Relaxed surfaces of RuNbO4 (I41md)

Miller indices refer to the conventional cell with roughly a = 6.9 Å, c = 5.9 Å. A slab's termination, or an adsorbate's site, needn't be the most stable one. Unless it was free, the lattice is the bulk crystal's, which may come from another functional.

A (100) slab with F added as an adsorbate (FNb6O24Ru6, net moment 7 μB), relaxed in r2SCAN with the first 23 atoms held:
37
Lattice="5.8109 0 0 0 6.7929 0 0 0 24.4613" pbc="T T F"
O 0.004 3.396 6.299
O 2.864 3.396 6.251
O 4.253 1.299 7.43
Nb 4.309 3.396 7.359
O 4.253 5.494 7.43
O 1.483 1.414 7.488
O 1.483 5.379 7.488
Ru 0.032 0 7.587
Ru 1.436 3.396 7.616
Nb 2.777 0 7.825
O 2.918 3.396 8.953
O 5.742 3.396 8.971
O 5.761 0 9.491
O 2.822 0 9.672
Nb 1.157 0 10.981
Ru 4.362 0 10.981
O 1.396 1.994 10.981
O 4.357 1.961 10.981
Ru 2.908 3.396 10.981
Nb 5.628 3.396 10.981
O 1.396 4.799 10.981
O 4.357 4.832 10.981
O 2.822 0 12.289
O 5.741 0 12.447
O 5.73 3.398 12.946
O 2.902 3.398 12.96
Ru 0.011 0.001 14.312
O 1.428 1.448 14.299
Ru 1.387 3.398 14.265
O 1.428 5.348 14.302
Nb 2.734 0.001 14.353
O 4.296 1.335 14.388
O 4.296 5.461 14.39
Nb 4.277 3.398 14.566
O 2.797 3.397 15.625
O 5.796 3.397 15.601
F 2.708 0.002 16.239

A (100) slab with F added as an adsorbate (FNb6O24Ru6, net moment 7 μB), relaxed in r2SCAN with the first 23 atoms held:
37
Lattice="5.8109 0 0 0 6.7929 0 0 0 24.4613" pbc="T T F"
O 0.004 3.396 6.299
O 2.864 3.396 6.251
O 4.253 1.299 7.43
Nb 4.309 3.396 7.359
O 4.253 5.494 7.43
O 1.483 1.414 7.488
O 1.483 5.379 7.488
Ru 0.032 0 7.587
Ru 1.436 3.396 7.616
Nb 2.777 0 7.825
O 2.918 3.396 8.953
O 5.742 3.396 8.971
O 5.761 0 9.491
O 2.822 0 9.672
Nb 1.157 0 10.981
Ru 4.362 0 10.981
O 1.396 1.994 10.981
O 4.357 1.961 10.981
Ru 2.908 3.396 10.981
Nb 5.628 3.396 10.981
O 1.396 4.799 10.981
O 4.357 4.832 10.981
O 2.822 0 12.289
O 5.766 -0.001 12.472
O 2.923 3.396 12.99
O 5.74 3.396 12.978
Nb 2.769 0 14.146
Ru 1.425 3.396 14.322
O 1.486 1.418 14.384
O 1.487 5.374 14.385
Ru 0.021 0 14.457
O 4.267 1.293 14.5
O 4.266 5.499 14.5
Nb 4.308 3.397 14.6
O 0.003 3.395 15.633
O 2.84 3.395 15.671
F 0.143 0 16.32
